Relaxed crystal structures

Cr2S2ICl (Pmm2), relaxed in r2SCAN+rVV10:
{"group": "Pmm2", "cell": {"a": 3.562, "b": 4.737, "c": 8.1}, "sites": [["Cr", "1a", 0, 0, 0], ["Cr", "1d", 0.5, 0.5, 0.2487], ["S", "1b", 0, 0.5, 0.0509], ["S", "1c", 0.5, 0, 0.1985], ["I", "1b", 0, 0.5, 0.496], ["Cl", "1c", 0.5, 0, 0.8026]]}

Cr2SeS2 (Immm), relaxed in r2SCAN+rVV10:
{"group": "Immm", "cell": {"a": 3.517, "b": 4.737, "c": 11.249}, "sites": [["Se", "2a", 0, 0, 0], ["Cr", "4j", 0.5, 0, 0.1603], ["S", "4i", 0, 0, 0.3033]]}
